Relaxed structures: amorphous Mg0.7Al0.3O0.84N0.21 on 4H-SiC

The learned potential PET-MAD made the insulator by melting and quenching. DFT then relaxed each cell, the stacks only partly.

A periodic stack with two interfaces, and hydrogen caps where the channel is cut (Al18C120H24Mg42N14O60Si120), relaxed in r2SCAN:
398
Lattice="9.2284 5.328 0 -9.2284 5.328 0 0 0 44.9211" pbc="T T T"
Si 0.041 5.33 0.011
Si 3.104 5.314 0.024
Si -6.153 5.361 0.027
Si 6.14 5.363 0.025
Si 1.544 8.017 0.02
Si 1.555 2.675 0.089
C -3.068 1.79 0.641
C 0.005 1.784 0.61
C 4.628 4.431 0.62
C 7.672 4.438 0.59
C -7.689 4.459 0.605
C -4.599 4.46 0.576
C -1.517 4.451 0.577
C 1.561 4.454 0.643
C -3.058 7.088 0.599
C 0.01 7.109 0.608
C 3.077 7.098 0.605
C 3.079 1.779 0.673
Si -3.072 1.778 2.515
Si -0.002 1.772 2.5
Si -7.692 4.447 2.503
Si -4.608 4.444 2.495
Si -1.537 4.441 2.494
Si 1.541 4.444 2.534
Si 4.619 4.438 2.518
Si 7.686 4.44 2.497
Si -6.152 7.1 2.539
Si -3.072 7.098 2.501
Si -0.001 7.104 2.513
Si 3.078 7.101 2.51
C -1.538 0.888 3.142
C 1.538 0.888 3.142
C -6.152 3.552 3.142
C -3.076 3.552 3.142
C 0 3.552 3.142
C 3.076 3.552 3.142
C 6.152 3.552 3.142
C -4.614 6.216 3.142
C -1.538 6.216 3.142
C 1.538 6.216 3.142
C 4.614 6.216 3.142
C 0 8.88 3.142
Si -1.538 0.888 5.036
Si 1.538 0.888 5.036
Si -6.152 3.552 5.036
Si -3.076 3.552 5.036
Si 0 3.552 5.036
Si 3.076 3.552 5.036
Si 6.152 3.552 5.036
Si -4.614 6.216 5.036
Si -1.538 6.216 5.036
Si 1.538 6.216 5.036
Si 4.614 6.216 5.036
Si 0 8.88 5.036
C -3.076 1.776 5.666
C 0 1.776 5.666
C 3.076 1.776 5.666
C -7.69 4.44 5.666
C -4.614 4.44 5.666
C -1.538 4.44 5.666
C 1.538 4.44 5.666
C 4.614 4.44 5.666
C 7.69 4.44 5.666
C -3.076 7.104 5.666
C 0 7.104 5.666
C 3.076 7.104 5.666
Si -3.076 1.776 7.554
Si 0 1.776 7.554
Si 3.076 1.776 7.554
Si -7.69 4.44 7.554
Si -4.614 4.44 7.554
Si -1.538 4.44 7.554
Si 1.538 4.44 7.554
Si 4.614 4.44 7.554
Si 7.69 4.44 7.554
Si -3.076 7.104 7.554
Si 0 7.104 7.554
Si 3.076 7.104 7.554
C 0 0 8.178
C -4.614 2.664 8.178
C -1.538 2.664 8.178
C 1.538 2.664 8.178
C 4.614 2.664 8.178
C -6.152 5.328 8.178
C -3.076 5.328 8.178
C 0 5.328 8.178
C 3.076 5.328 8.178
C 6.152 5.328 8.178
C -1.538 7.992 8.178
C 1.538 7.992 8.178
Si 0 0 10.071
Si -4.614 2.664 10.071
Si -1.538 2.664 10.071
Si 1.538 2.664 10.071
Si 4.614 2.664 10.071
Si -6.152 5.328 10.071
Si -3.076 5.328 10.071
Si 0 5.328 10.071
Si 3.076 5.328 10.071
Si 6.152 5.328 10.071
Si -1.538 7.992 10.071
Si 1.538 7.992 10.071
C -3.076 1.776 10.702
C 0 1.776 10.702
C 3.076 1.776 10.702
C -7.69 4.44 10.702
C -4.614 4.44 10.702
C -1.538 4.44 10.702
C 1.538 4.44 10.702
C 4.614 4.44 10.702
C 7.69 4.44 10.702
C -3.076 7.104 10.702
C 0 7.104 10.702
C 3.076 7.104 10.702
H -3.076 1.776 11.772
H 0 1.776 11.772
H 3.076 1.776 11.772
H -7.69 4.44 11.772
H -4.614 4.44 11.772
H -1.538 4.44 11.772
H 1.538 4.44 11.772
H 4.614 4.44 11.772
H 7.69 4.44 11.772
H -3.076 7.104 11.772
H 0 7.104 11.772
H 3.076 7.104 11.772
H -3.076 1.776 15.632
H 0 1.776 15.632
H 3.076 1.776 15.632
H -7.69 4.44 15.632
H -4.614 4.44 15.632
H -1.538 4.44 15.632
H 1.538 4.44 15.632
H 4.614 4.44 15.632
H 7.69 4.44 15.632
H -3.076 7.104 15.632
H 0 7.104 15.632
H 3.076 7.104 15.632
C -3.076 1.776 16.702
C 0 1.776 16.702
C 3.076 1.776 16.702
C -7.69 4.44 16.702
C -4.614 4.44 16.702
C -1.538 4.44 16.702
C 1.538 4.44 16.702
C 4.614 4.44 16.702
C 7.69 4.44 16.702
C -3.076 7.104 16.702
C 0 7.104 16.702
C 3.076 7.104 16.702
Si 0 0 17.333
Si -4.614 2.664 17.333
Si -1.538 2.664 17.333
Si 1.538 2.664 17.333
Si 4.614 2.664 17.333
Si -6.152 5.328 17.333
Si -3.076 5.328 17.333
Si 0 5.328 17.333
Si 3.076 5.328 17.333
Si 6.152 5.328 17.333
Si -1.538 7.992 17.333
Si 1.538 7.992 17.333
C 0 0 19.227
C -4.614 2.664 19.227
C -1.538 2.664 19.227
C 1.538 2.664 19.227
C 4.614 2.664 19.227
C -6.152 5.328 19.227
C -3.076 5.328 19.227
C 0 5.328 19.227
C 3.076 5.328 19.227
C 6.152 5.328 19.227
C -1.538 7.992 19.227
C 1.538 7.992 19.227
Si -3.076 1.776 19.85
Si 0 1.776 19.85
Si 3.076 1.776 19.85
Si -7.69 4.44 19.85
Si -4.614 4.44 19.85
Si -1.538 4.44 19.85
Si 1.538 4.44 19.85
Si 4.614 4.44 19.85
Si 7.69 4.44 19.85
Si -3.076 7.104 19.85
Si 0 7.104 19.85
Si 3.076 7.104 19.85
C -3.076 1.776 21.738
C 0 1.776 21.738
C 3.076 1.776 21.738
C -7.69 4.44 21.738
C -4.614 4.44 21.738
C -1.538 4.44 21.738
C 1.538 4.44 21.738
C 4.614 4.44 21.738
C 7.69 4.44 21.738
C -3.076 7.104 21.738
C 0 7.104 21.738
C 3.076 7.104 21.738
Si -1.538 0.888 22.369
Si 1.538 0.888 22.369
Si -6.152 3.552 22.369
Si -3.076 3.552 22.369
Si 0 3.552 22.369
Si 3.076 3.552 22.369
Si 6.152 3.552 22.369
Si -4.614 6.216 22.369
Si -1.538 6.216 22.369
Si 1.538 6.216 22.369
Si 4.614 6.216 22.369
Si 0 8.88 22.369
C -1.538 0.888 24.262
C 1.538 0.888 24.262
C -6.152 3.552 24.262
C -3.076 3.552 24.262
C 0 3.552 24.262
C 3.076 3.552 24.262
C 6.152 3.552 24.262
C -4.614 6.216 24.262
C -1.538 6.216 24.262
C 1.538 6.216 24.262
C 4.614 6.216 24.262
C 0 8.88 24.262
Si -0.003 1.775 24.884
Si -4.617 4.434 24.891
Si -1.537 4.441 24.904
Si 1.534 4.444 24.902
Si 4.622 4.439 24.901
Si -6.154 7.101 24.884
Si -3.072 7.101 24.902
Si -0.002 7.105 24.914
Si 3.076 7.099 24.894
Si 6.145 7.101 24.908
Si -1.537 9.759 24.901
Si 1.529 9.767 24.897
C -0.021 1.778 26.783
C -4.633 4.422 26.767
C -1.543 4.442 26.8
C 1.526 4.441 26.791
C 4.637 4.423 26.799
C -6.166 7.091 26.758
C -3.077 7.088 26.821
C -0.007 7.105 26.803
C 3.078 7.079 26.778
C 6.135 7.094 26.82
C -1.542 9.746 26.799
C 1.507 9.767 26.774
Si -1.561 2.675 27.377
Si 1.535 2.661 27.363
Si -6.181 5.309 27.429
Si -3.103 5.29 27.394
Si 3.087 5.293 27.38
Si 9.199 5.332 27.382
Si -4.64 7.966 27.371
Si -1.529 7.975 27.45
Si 1.545 7.982 27.436
Si 4.582 7.988 27.41
Si 6.181 5.307 27.506
Si -0.009 5.35 27.525
O 1.529 2.63 29.017
O 3.147 5.211 29.043
O -4.686 7.921 29.039
O -0.148 0.09 29.099
O -1.582 2.659 29.069
O -3.159 5.242 29.055
N -6.209 5.268 29.106
N 1.64 8.003 29.128
O 4.505 8.024 29.108
N 6.286 5.322 29.225
N -0.026 5.391 29.214
O -1.541 7.995 29.169
Mg 0.119 8.948 29.894
Mg 1.471 0.856 30.029
Mg 3.041 3.453 30.05
Al -6.253 3.64 29.985
Mg -4.674 6.144 30.045
Mg 1.672 6.188 29.974
Al -1.696 1.13 30.056
Mg 0.054 3.615 30.069
Mg -1.705 6.071 30.146
Mg 4.629 6.168 30.125
Mg -3.228 8.744 30.085
Mg -3.21 3.538 30.227
O -0.083 1.815 31.162
O -3.269 6.977 31.338
O -4.945 4.276 31.386
O 3.027 6.716 31.366
O 1.621 9.597 31.365
N -2.995 1.742 31.465
O 1.619 3.973 31.453
O 4.666 4.177 31.467
O -1.85 4.485 31.488
O -6.433 6.892 31.508
Al 1.312 2.382 32.323
Mg -1.471 2.803 32.368
Mg 3.037 5.006 32.399
Al -6.216 5.182 32.482
Mg -3.167 5.408 32.649
Mg 5.996 5.436 32.638
Mg 4.225 7.666 32.581
Mg -4.647 7.843 32.612
Mg 1.022 8.985 33.185
O -7.718 5.846 33.548
O -4.941 6.093 33.516
O 0.073 2.795 33.627
O 7.663 5.076 33.625
O -6.179 3.6 33.706
O 4.37 5.821 33.69
O -0.495 7.82 33.735
O 2.908 3.46 33.893
Mg -0.265 0.975 34.403
Al -1.766 8.882 34.49
O -2.445 5.237 34.619
Mg -0.732 6.093 34.616
Al 4.263 4.417 34.819
Mg -6.448 6.655 34.817
N -3.578 8.47 34.778
Mg 1.123 3.591 35.075
Mg -3.863 6.418 35.224
Al -5.693 3.628 35.453
O -4.189 2.932 36.026
O -5.614 5.315 36.029
N 0.58 5.371 35.977
Al 2.213 6.167 36.021
O 2.194 7.907 36.092
O -1.141 8.93 36.151
O -0.286 1.324 36.283
O 2.07 2.402 36.286
N 3.644 5.181 36.367
Mg -2.926 4.332 36.648
Mg 0.572 8.443 37.072
Mg 4.849 6.679 37.222
Mg -2.871 8.236 37.158
Mg 8.106 5.243 37.316
O -3.339 6.327 37.267
Al 1.091 1.388 37.437
Mg 3.078 3.578 37.568
O -8.259 4.889 37.836
Al 0.112 5.113 37.781
Mg -5.258 5.755 37.942
O -1.452 4.353 38.144
O 6.592 6.249 38.121
O 4.839 3.46 38.47
O 0.362 6.865 38.483
O 2.58 1.729 38.669
O -4.186 4.23 38.724
O 1.487 4.32 38.663
O -1.618 8.892 38.657
Mg -1.741 2.483 38.99
O 3.821 6.909 38.972
O 0.115 1.785 39.058
Mg -2.821 5.637 39.228
Mg 6.123 4.786 39.308
Mg 2.129 6.101 39.413
Mg -8.246 5.283 39.724
Al -0.685 7.82 39.67
Al -4.762 2.979 39.797
Al 1.498 2.761 39.912
Al 4.564 2.849 40.114
O -4.224 6.487 40.541
O -3.172 2.489 40.707
O -1.418 6.525 40.703
O 0.168 8.916 40.804
O -5.937 3.587 40.999
N 3.035 3.42 41.087
N 5.868 3.906 41.084
O 1.683 1.079 41.21
O 0.335 3.576 41.172
O 1.695 6.131 41.271
Al 1.673 4.497 42.072
Mg -3.015 7.145 42.066
Mg -1.265 4.42 42.182
Mg -7.697 4.482 42.237
Mg 0.121 7.104 42.179
Mg 3.006 7.258 42.245
Mg -1.599 9.662 42.224
Al 2.961 1.897 42.328
Mg -4.685 4.517 42.28
Mg 0.114 1.842 42.367
Al 4.584 4.215 42.373
Al -3.104 1.966 42.467
N -1.582 2.657 43.147
O -2.99 5.335 43.134
N 9.141 5.312 43.136
N -4.599 2.656 43.194
O 3.157 5.203 43.226
O 5.993 5.459 43.23
N -4.7 7.901 43.219
O -1.497 7.91 43.23
O 1.652 2.77 43.34
O 0.189 5.307 43.254
O -6.152 5.503 43.252
O 1.534 8.045 43.285
Si -3.043 5.33 44.841
Si 9.201 5.335 44.808
Si -4.606 2.664 44.887
Si -1.532 2.662 44.858
Si -4.612 7.956 44.91
Si -1.533 7.985 44.901

A periodic stack with two interfaces, and hydrogen caps where the channel is cut (Al18C120H24Mg42N14O60Si120), relaxed in r2SCAN:
398
Lattice="9.2284 5.328 0 -9.2284 5.328 0 0 0 45.5372" pbc="T T T"
Si -1.574 2.617 0.02
Si -4.632 2.687 0.012
Si -3.077 5.314 0.035
Si 6.155 5.338 0.016
Si 1.509 7.998 0.01
Si -4.576 8.004 0.092
Si -1.538 7.993 0.053
C 1.548 4.421 0.532
C -0.002 1.76 0.59
C 3.075 1.788 0.607
C -4.621 4.446 0.619
C -1.536 4.421 0.602
C -7.705 4.455 0.568
C 0.004 7.07 0.615
C 3.065 7.119 0.606
C 6.11 7.11 0.641
C 7.671 4.436 0.658
C 4.619 4.46 0.654
C -3.059 7.079 0.666
Si 0.007 1.772 2.49
Si 3.068 1.778 2.496
Si -7.692 4.446 2.489
Si -4.617 4.441 2.515
Si -1.534 4.438 2.508
Si 1.541 4.431 2.472
Si 4.613 4.447 2.524
Si 7.687 4.441 2.527
Si -3.071 7.096 2.535
Si 0.004 7.091 2.511
Si 3.076 7.105 2.51
Si 6.141 7.105 2.524
C -1.538 0.888 3.142
C 1.538 0.888 3.142
C -6.152 3.552 3.142
C -3.076 3.552 3.142
C 0 3.552 3.142
C 3.076 3.552 3.142
C 6.152 3.552 3.142
C -4.614 6.216 3.142
C -1.538 6.216 3.142
C 1.538 6.216 3.142
C 4.614 6.216 3.142
C 0 8.88 3.142
Si -1.538 0.888 5.036
Si 1.538 0.888 5.036
Si -6.152 3.552 5.036
Si -3.076 3.552 5.036
Si 0 3.552 5.036
Si 3.076 3.552 5.036
Si 6.152 3.552 5.036
Si -4.614 6.216 5.036
Si -1.538 6.216 5.036
Si 1.538 6.216 5.036
Si 4.614 6.216 5.036
Si 0 8.88 5.036
C -3.076 1.776 5.666
C 0 1.776 5.666
C 3.076 1.776 5.666
C -7.69 4.44 5.666
C -4.614 4.44 5.666
C -1.538 4.44 5.666
C 1.538 4.44 5.666
C 4.614 4.44 5.666
C 7.69 4.44 5.666
C -3.076 7.104 5.666
C 0 7.104 5.666
C 3.076 7.104 5.666
Si -3.076 1.776 7.554
Si 0 1.776 7.554
Si 3.076 1.776 7.554
Si -7.69 4.44 7.554
Si -4.614 4.44 7.554
Si -1.538 4.44 7.554
Si 1.538 4.44 7.554
Si 4.614 4.44 7.554
Si 7.69 4.44 7.554
Si -3.076 7.104 7.554
Si 0 7.104 7.554
Si 3.076 7.104 7.554
C 0 0 8.178
C -4.614 2.664 8.178
C -1.538 2.664 8.178
C 1.538 2.664 8.178
C 4.614 2.664 8.178
C -6.152 5.328 8.178
C -3.076 5.328 8.178
C 0 5.328 8.178
C 3.076 5.328 8.178
C 6.152 5.328 8.178
C -1.538 7.992 8.178
C 1.538 7.992 8.178
Si 0 0 10.071
Si -4.614 2.664 10.071
Si -1.538 2.664 10.071
Si 1.538 2.664 10.071
Si 4.614 2.664 10.071
Si -6.152 5.328 10.071
Si -3.076 5.328 10.071
Si 0 5.328 10.071
Si 3.076 5.328 10.071
Si 6.152 5.328 10.071
Si -1.538 7.992 10.071
Si 1.538 7.992 10.071
C -3.076 1.776 10.702
C 0 1.776 10.702
C 3.076 1.776 10.702
C -7.69 4.44 10.702
C -4.614 4.44 10.702
C -1.538 4.44 10.702
C 1.538 4.44 10.702
C 4.614 4.44 10.702
C 7.69 4.44 10.702
C -3.076 7.104 10.702
C 0 7.104 10.702
C 3.076 7.104 10.702
H -3.076 1.776 11.772
H 0 1.776 11.772
H 3.076 1.776 11.772
H -7.69 4.44 11.772
H -4.614 4.44 11.772
H -1.538 4.44 11.772
H 1.538 4.44 11.772
H 4.614 4.44 11.772
H 7.69 4.44 11.772
H -3.076 7.104 11.772
H 0 7.104 11.772
H 3.076 7.104 11.772
H -3.076 1.776 15.632
H 0 1.776 15.632
H 3.076 1.776 15.632
H -7.69 4.44 15.632
H -4.614 4.44 15.632
H -1.538 4.44 15.632
H 1.538 4.44 15.632
H 4.614 4.44 15.632
H 7.69 4.44 15.632
H -3.076 7.104 15.632
H 0 7.104 15.632
H 3.076 7.104 15.632
C -3.076 1.776 16.702
C 0 1.776 16.702
C 3.076 1.776 16.702
C -7.69 4.44 16.702
C -4.614 4.44 16.702
C -1.538 4.44 16.702
C 1.538 4.44 16.702
C 4.614 4.44 16.702
C 7.69 4.44 16.702
C -3.076 7.104 16.702
C 0 7.104 16.702
C 3.076 7.104 16.702
Si 0 0 17.333
Si -4.614 2.664 17.333
Si -1.538 2.664 17.333
Si 1.538 2.664 17.333
Si 4.614 2.664 17.333
Si -6.152 5.328 17.333
Si -3.076 5.328 17.333
Si 0 5.328 17.333
Si 3.076 5.328 17.333
Si 6.152 5.328 17.333
Si -1.538 7.992 17.333
Si 1.538 7.992 17.333
C 0 0 19.227
C -4.614 2.664 19.227
C -1.538 2.664 19.227
C 1.538 2.664 19.227
C 4.614 2.664 19.227
C -6.152 5.328 19.227
C -3.076 5.328 19.227
C 0 5.328 19.227
C 3.076 5.328 19.227
C 6.152 5.328 19.227
C -1.538 7.992 19.227
C 1.538 7.992 19.227
Si -3.076 1.776 19.85
Si 0 1.776 19.85
Si 3.076 1.776 19.85
Si -7.69 4.44 19.85
Si -4.614 4.44 19.85
Si -1.538 4.44 19.85
Si 1.538 4.44 19.85
Si 4.614 4.44 19.85
Si 7.69 4.44 19.85
Si -3.076 7.104 19.85
Si 0 7.104 19.85
Si 3.076 7.104 19.85
C -3.076 1.776 21.738
C 0 1.776 21.738
C 3.076 1.776 21.738
C -7.69 4.44 21.738
C -4.614 4.44 21.738
C -1.538 4.44 21.738
C 1.538 4.44 21.738
C 4.614 4.44 21.738
C 7.69 4.44 21.738
C -3.076 7.104 21.738
C 0 7.104 21.738
C 3.076 7.104 21.738
Si -1.538 0.888 22.369
Si 1.538 0.888 22.369
Si -6.152 3.552 22.369
Si -3.076 3.552 22.369
Si 0 3.552 22.369
Si 3.076 3.552 22.369
Si 6.152 3.552 22.369
Si -4.614 6.216 22.369
Si -1.538 6.216 22.369
Si 1.538 6.216 22.369
Si 4.614 6.216 22.369
Si 0 8.88 22.369
C -1.538 0.888 24.262
C 1.538 0.888 24.262
C -6.152 3.552 24.262
C -3.076 3.552 24.262
C 0 3.552 24.262
C 3.076 3.552 24.262
C 6.152 3.552 24.262
C -4.614 6.216 24.262
C -1.538 6.216 24.262
C 1.538 6.216 24.262
C 4.614 6.216 24.262
C 0 8.88 24.262
Si 0.002 1.779 24.893
Si -7.684 4.442 24.898
Si -4.616 4.437 24.909
Si -1.538 4.436 24.898
Si 1.536 4.437 24.892
Si 4.613 4.436 24.897
Si 7.691 4.44 24.892
Si -6.151 7.098 24.915
Si -3.075 7.102 24.905
Si 0.003 7.107 24.891
Si 3.077 7.105 24.887
Si 6.153 7.101 24.876
C 0.001 1.791 26.772
C -7.675 4.445 26.768
C -4.61 4.428 26.813
C -1.541 4.433 26.8
C 1.531 4.44 26.78
C 4.61 4.438 26.806
C 7.686 4.447 26.776
C -6.144 7.098 26.825
C -3.066 7.101 26.82
C 0.011 7.113 26.79
C 3.081 7.103 26.781
C 6.149 7.095 26.752
Si 0.012 0.014 27.424
Si -1.549 2.639 27.386
Si 1.536 2.663 27.421
Si -3.079 5.309 27.426
Si -0.002 5.333 27.402
Si 3.056 5.331 27.398
Si 6.156 5.334 27.378
Si -4.611 7.987 27.433
Si -1.516 8.014 27.406
Si 1.557 8.009 27.371
Si 4.627 7.969 27.397
Si -6.145 5.311 27.516
O -1.667 2.572 29.041
O 3.017 5.348 29.042
O -0.016 5.365 29.043
O 1.537 2.708 29.077
N -9.182 5.345 29.09
O -3.081 5.302 29.094
O 6.12 5.4 29.059
O 4.689 7.854 29.062
O -4.565 8.009 29.113
O -1.493 8.035 29.069
O 1.601 8.064 29.059
N -6.16 5.242 29.233
Al -7.755 4.484 29.809
Mg 4.53 4.541 30.036
Mg -2.985 7.08 30.005
Mg 1.463 4.475 30.137
Al 6.104 7.028 30.1
Mg -1.456 9.777 30.141
Mg 2.993 1.748 30.191
Mg -0.013 1.79 30.156
Mg -4.566 4.293 30.214
Mg -1.534 4.426 30.169
Mg 0.125 7.167 30.22
Mg 3.048 7.165 30.318
O -3.072 3.235 31.15
O 4.637 6.196 31.208
O 7.493 6.198 31.187
O -1.437 6.323 31.213
O 0.55 9.102 31.223
O 1.593 6.155 31.328
O 3.191 3.498 31.355
N -0.088 3.582 31.455
O 1.5 1.002 31.575
O -5.67 3.583 31.723
N -2.781 8.921 31.87
N -4.193 6.572 32.249
Mg -1.643 2.624 32.283
Al 4.679 3.058 32.371
Al -8.326 4.931 32.505
Mg 0.039 5.439 32.475
Al -2.381 7.056 32.526
Mg 1.437 2.885 32.58
Mg 4.81 7.587 32.618
Al 6.954 5.248 32.678
Mg 3.015 5.414 32.697
Mg -5.351 5.042 33.025
O -0.603 10.204 33.53
O 4.243 4.106 33.672
N 6.578 6.82 33.708
O 1.36 4.744 33.82
O -1.301 6.469 33.83
O -7.235 4.887 33.977
O 3.399 6.98 34.063
O 0.911 2.12 34.331
Mg -0.851 1.147 34.693
O -4.659 4.183 34.981
Mg 1.988 5.994 35.207
Al -7.34 6.24 35.173
Mg 0.325 9.232 35.198
Mg 3.705 3.462 35.302
Al 3.436 8.167 35.347
Mg 0.332 3.711 35.367
Mg -3.135 2.387 35.479
Al -1.223 6.557 35.574
N -5.787 6.83 35.922
O 1.806 8.077 35.988
O -1.312 2.434 36.123
O -1.014 8.183 36.14
O 0.489 0.379 36.24
Al -4.508 5.532 36.234
O 0.139 5.564 36.213
O -2.681 5.918 36.371
N 2.807 4.676 36.639
O 4.49 7.484 36.718
Al -0.248 1.698 37.371
Mg 2.679 2.571 37.583
Al 1.206 4.881 37.577
Mg 4.375 5.486 37.615
N 0.749 3.151 37.798
Mg 1.119 8.024 37.838
Mg -1.98 8.677 37.767
N -4.418 4.889 38.001
O 6.132 4.857 37.954
Al -2.69 5.526 38.152
Al -4.74 3.12 38.271
O -0.67 1.089 38.947
O 1.089 6.177 38.851
O -0.373 8.57 38.93
O -2.804 7.128 39.029
O 2.84 8.158 38.987
O 3.282 2.228 39.342
O -3.643 2.316 39.334
O -1.543 4.774 39.266
Mg 6.649 6.056 39.408
O 3.624 5.232 39.523
Mg -4.695 6.154 39.706
Mg -0.747 6.688 39.722
Mg -0.084 3.155 39.758
Al 2.561 6.562 39.85
Mg -0.258 10.159 40.049
Al 3.194 3.678 40.3
Mg -2.854 3.657 40.513
Mg -6.404 3.847 40.832
Mg -2.755 8.432 40.763
O 1.57 3.989 40.986
O 7.178 4.955 41.057
N -4.539 4.73 41.233
O -1.303 2.672 41.313
O 1.093 9.927 41.427
O 4.474 3.266 41.491
O -1.199 7.343 41.477
O 2.654 7.251 41.466
Mg 7.402 6.249 42.659
Mg -0.101 8.701 42.725
Mg -0.364 3.254 42.885
Mg 1.745 4.526 42.885
Mg -5.694 7.323 42.931
Mg -7.837 5.814 42.955
Mg -1.627 6.297 43.039
Mg 4.835 4.442 43.056
Al -4.57 4.582 43.051
Al 2.988 7.188 43.189
N 1.533 2.574 43.611
N -6.018 5.441 43.742
O -4.815 2.846 43.816
O -0.073 5.146 43.759
O 9.039 5.219 43.843
N 3.212 5.486 43.758
O -3.097 5.247 43.883
O 6.193 5.396 43.924
O 1.528 7.956 43.87
O -1.675 2.479 43.955
O 4.811 2.778 44.029
O -1.442 7.952 43.981
Si 1.54 2.623 45.379
Si -0.001 5.286 45.481
Si 3.107 5.338 45.487
Si 9.166 5.308 45.511
Si -6.138 5.362 45.461
